Relaxed crystal structures

Zn16ZrTi7O32 (C2), relaxed in r2SCANh:
{"group": "C2", "cell": {"a": 12.018, "b": 12.017, "c": 10.309, "beta": 125.43}, "sites": [["Zn", "2a", 0, 0, 0], ["Zn", "2a", 0, 0.4935, 0], ["Zn", "4c", 0.06, 0.0022, 0.374], ["Zn", "4c", 0.0613, 0.5055, 0.3735], ["Zn", "4c", 0.0647, 0.249, 0.8781], ["Zn", "4c", 0.0666, 0.7499, 0.8764], ["Zn", "4c", 0.2408, 0.8773, 0.2472], ["Zn", "4c", 0.2457, 0.7552, 0.4973], ["Zn", "4c", 0.2478, 0.3766, 0.2515], ["Zr", "2b", 0, 0.2573, 0.5], ["Ti", "2b", 0, 0.7573, 0.5], ["Ti", "4c", 0.2376, 0.6258, 0.2428], ["Ti", "4c", 0.2438, 0.1267, 0.2503], ["Ti", "4c", 0.2497, 0.4944, 0.9989], ["O", "4c", 0.1157, 0.8642, 0.4994], ["O", "4c", 0.1245, 0.7439, 0.7324], ["O", "4c", 0.126, 0.6353, 0.5172], ["O", "4c", 0.1287, 0.3702, 0.5033], ["O", "4c", 0.1313, 0.8896, 0.9991], ["O", "4c", 0.134, 0.1303, 0.5219], ["O", "4c", 0.1344, 0.2434, 0.7459], ["O", "4c", 0.1343, 0.3878, 0.0011], ["O", "4c", 0.1345, 0.5076, 0.2452], ["O", "4c", 0.1341, 0.7431, 0.2471], ["O", "4c", 0.1354, 0.0106, 0.2482], ["O", "4c", 0.1371, 0.2438, 0.2494], ["O", "4c", 0.1389, 0.6167, 0.014], ["O", "4c", 0.1424, 0.0096, 0.7686], ["O", "4c", 0.1424, 0.1183, 0.0188], ["O", "4c", 0.1416, 0.5089, 0.7668]]}

Zn16Ti7SiO32 (C2), relaxed in r2SCANh:
{"group": "C2", "cell": {"a": 11.936, "b": 11.907, "c": 10.24, "beta": 125.61}, "sites": [["Zn", "2a", 0, 0, 0], ["Zn", "2a", 0, 0.4979, 0], ["Zn", "4c", 0.0025, 0.1208, 0.2559], ["Zn", "4c", 0.0027, 0.6203, 0.2491], ["Zn", "4c", 0.1801, 0.9997, 0.6196], ["Zn", "4c", 0.1843, 0.4908, 0.6235], ["Zn", "4c", 0.1895, 0.2468, 0.1269], ["Zn", "4c", 0.1948, 0.7462, 0.1312], ["Zn", "4c", 0.2483, 0.24, 0.502], ["Ti", "2b", 0, 0.7392, 0.5], ["Ti", "4c", 0.0063, 0.8702, 0.25], ["Ti", "4c", 0.0073, 0.3699, 0.2512], ["Ti", "4c", 0.2491, 0.0013, 0.0005], ["Si", "2b", 0, 0.2458, 0.5], ["O", "4c", 0.1023, 0.2522, 0.7162], ["O", "4c", 0.1028, 0.3548, 0.4886], ["O", "4c", 0.1082, 0.1416, 0.5004], ["O", "4c", 0.1087, 0.7523, 0.7334], ["O", "4c", 0.1089, 0.8634, 0.4827], ["O", "4c", 0.112, 0.7523, 0.2492], ["O", "4c", 0.1128, 0.2529, 0.2509], ["O", "4c", 0.1132, 0.9888, 0.2517], ["O", "4c", 0.1171, 0.4869, 0.2594], ["O", "4c", 0.1188, 0.6322, 0.5013], ["O", "4c", 0.122, 0.3762, 0.9798], ["O", "4c", 0.1252, 0.4883, 0.7668], ["O", "4c", 0.1256, 0.8775, 0.9852], ["O", "4c", 0.1265, 0.9864, 0.7676], ["O", "4c", 0.1322, 0.1091, 0.9981], ["O", "4c", 0.1327, 0.6068, 0.0026]]}

PbZn16Ti7O32 (C2), relaxed in r2SCANh:
{"group": "C2", "cell": {"a": 12.046, "b": 12.019, "c": 10.322, "beta": 125.35}, "sites": [["Pb", "2a", 0, 0, 0], ["Zn", "2b", 0, 0.2354, 0.5], ["Zn", "2b", 0, 0.7465, 0.5], ["Zn", "4c", 0.0591, 0.7474, 0.8725], ["Zn", "4c", 0.0598, 0.2503, 0.8739], ["Zn", "4c", 0.0644, 0.9948, 0.3776], ["Zn", "4c", 0.0679, 0.4956, 0.3764], ["Zn", "4c", 0.2397, 0.6224, 0.746], ["Zn", "4c", 0.2445, 0.4996, 0.9965], ["Zn", "4c", 0.2491, 0.1221, 0.753], ["Ti", "2a", 0, 0.5024, 0], ["Ti", "4c", 0.2318, 0.3706, 0.7381], ["Ti", "4c", 0.2435, 0.8722, 0.7501], ["Ti", "4c", 0.2492, 0.7397, 0.5006], ["O", "4c", 0.1149, 0.6093, 0.9984], ["O", "4c", 0.1247, 0.4897, 0.2322], ["O", "4c", 0.1258, 0.3802, 0.0179], ["O", "4c", 0.1313, 0.4876, 0.745], ["O", "4c", 0.1306, 0.6356, 0.4978], ["O", "4c", 0.1335, 0.2522, 0.7453], ["O", "4c", 0.1353, 0.1172, 0.0076], ["O", "4c", 0.1352, 0.1334, 0.5023], ["O", "4c", 0.1346, 0.7563, 0.7465], ["O", "4c", 0.1369, 0.9893, 0.7485], ["O", "4c", 0.1378, 0.3621, 0.5136], ["O", "4c", 0.1389, 0.8742, 0.0219], ["O", "4c", 0.1406, 0.9912, 0.2528], ["O", "4c", 0.1419, 0.2549, 0.2681], ["O", "4c", 0.1432, 0.7559, 0.2686], ["O", "4c", 0.1431, 0.864, 0.5187]]}

Zn16Ti7GeO32 (C2), relaxed in r2SCANh:
{"group": "C2", "cell": {"a": 11.964, "b": 11.941, "c": 10.271, "beta": 125.56}, "sites": [["Zn", "2a", 0, 0, 0], ["Zn", "2a", 0, 0.4986, 0], ["Zn", "4c", 0.06, 0.0068, 0.375], ["Zn", "4c", 0.0598, 0.5019, 0.3782], ["Zn", "4c", 0.0635, 0.2526, 0.8715], ["Zn", "4c", 0.064, 0.7524, 0.8739], ["Zn", "4c", 0.2474, 0.3787, 0.2503], ["Zn", "4c", 0.2484, 0.2581, 0.499], ["Zn", "4c", 0.2499, 0.3785, 0.7465], ["Ti", "2b", 0, 0.7597, 0.5], ["Ti", "4c", 0.2401, 0.6287, 0.2472], ["Ti", "4c", 0.2436, 0.1288, 0.2499], ["Ti", "4c", 0.2485, 0.9973, 0.9996], ["Ge", "2b", 0, 0.254, 0.5], ["O", "4c", 0.1149, 0.3623, 0.5014], ["O", "4c", 0.1169, 0.8665, 0.4987], ["O", "4c", 0.1212, 0.1403, 0.5141], ["O", "4c", 0.1211, 0.2471, 0.7266], ["O", "4c", 0.1245, 0.7466, 0.733], ["O", "4c", 0.1262, 0.636, 0.5176], ["O", "4c", 0.1316, 0.3917, 0.9989], ["O", "4c", 0.1332, 0.8905, 0.0009], ["O", "4c", 0.1362, 0.7456, 0.2493], ["O", "4c", 0.1373, 0.2466, 0.2488], ["O", "4c", 0.1376, 0.0109, 0.2503], ["O", "4c", 0.1396, 0.5114, 0.2551], ["O", "4c", 0.141, 0.1212, 0.0157], ["O", "4c", 0.1414, 0.5125, 0.768], ["O", "4c", 0.141, 0.6219, 0.0184], ["O", "4c", 0.1422, 0.0111, 0.7674]]}

Zn16Ti7SnO32 (C2), relaxed in r2SCANh:
{"group": "C2", "cell": {"a": 12.015, "b": 11.994, "c": 10.305, "beta": 125.42}, "sites": [["Zn", "2a", 0, 0, 0], ["Zn", "2a", 0, 0.4924, 0], ["Zn", "4c", 0.0595, 0.0029, 0.3734], ["Zn", "4c", 0.06, 0.5032, 0.3756], ["Zn", "4c", 0.0642, 0.2499, 0.8757], ["Zn", "4c", 0.0664, 0.7504, 0.8754], ["Zn", "4c", 0.2436, 0.8771, 0.2489], ["Zn", "4c", 0.2469, 0.7553, 0.4982], ["Zn", "4c", 0.2486, 0.3769, 0.252], ["Ti", "2b", 0, 0.7573, 0.5], ["Ti", "4c", 0.2345, 0.6258, 0.2409], ["Ti", "4c", 0.2435, 0.1269, 0.25], ["Ti", "4c", 0.249, 0.9947, 0.0004], ["Sn", "2b", 0, 0.2528, 0.5], ["O", "4c", 0.1157, 0.8643, 0.4987], ["O", "4c", 0.1245, 0.7445, 0.7324], ["O", "4c", 0.126, 0.6348, 0.5178], ["O", "4c", 0.1269, 0.3675, 0.5047], ["O", "4c", 0.132, 0.1323, 0.5189], ["O", "4c", 0.1316, 0.8896, 0.9991], ["O", "4c", 0.1329, 0.2455, 0.7428], ["O", "4c", 0.1333, 0.7429, 0.2466], ["O", "4c", 0.134, 0.3887, 0.0011], ["O", "4c", 0.1355, 0.508, 0.2484], ["O", "4c", 0.1358, 0.0102, 0.248], ["O", "4c", 0.1371, 0.2443, 0.2485], ["O", "4c", 0.1389, 0.618, 0.0152], ["O", "4c", 0.1423, 0.1189, 0.0177], ["O", "4c", 0.1417, 0.5101, 0.7681], ["O", "4c", 0.1429, 0.0101, 0.7683]]}

Zn16HfTi7O32 (C2), relaxed in r2SCANh:
{"group": "C2", "cell": {"a": 12.014, "b": 12.013, "c": 10.308, "beta": 125.45}, "sites": [["Zn", "2a", 0, 0, 0], ["Zn", "2a", 0, 0.4938, 0], ["Zn", "4c", 0.0601, 0.0025, 0.3739], ["Zn", "4c", 0.0613, 0.5053, 0.374], ["Zn", "4c", 0.0647, 0.2494, 0.8778], ["Zn", "4c", 0.0663, 0.7502, 0.8761], ["Zn", "4c", 0.2419, 0.8776, 0.248], ["Zn", "4c", 0.2462, 0.7556, 0.4977], ["Zn", "4c", 0.2479, 0.377, 0.2514], ["Hf", "2b", 0, 0.2563, 0.5], ["Ti", "2b", 0, 0.7575, 0.5], ["Ti", "4c", 0.2375, 0.6261, 0.2427], ["Ti", "4c", 0.2437, 0.127, 0.2502], ["Ti", "4c", 0.2499, 0.4947, 0.999], ["O", "4c", 0.1158, 0.8645, 0.4994], ["O", "4c", 0.1244, 0.7442, 0.7325], ["O", "4c", 0.126, 0.6355, 0.5173], ["O", "4c", 0.1273, 0.3697, 0.5029], ["O", "4c", 0.1315, 0.8897, 0.9993], ["O", "4c", 0.133, 0.131, 0.5212], ["O", "4c", 0.1333, 0.2439, 0.7447], ["O", "4c", 0.1342, 0.3883, 0.0011], ["O", "4c", 0.1344, 0.7434, 0.2473], ["O", "4c", 0.1348, 0.5081, 0.2459], ["O", "4c", 0.1357, 0.0107, 0.2483], ["O", "4c", 0.1371, 0.2441, 0.2492], ["O", "4c", 0.139, 0.6172, 0.0143], ["O", "4c", 0.1424, 0.0099, 0.7685], ["O", "4c", 0.1423, 0.1186, 0.0186], ["O", "4c", 0.1416, 0.5093, 0.767]]}
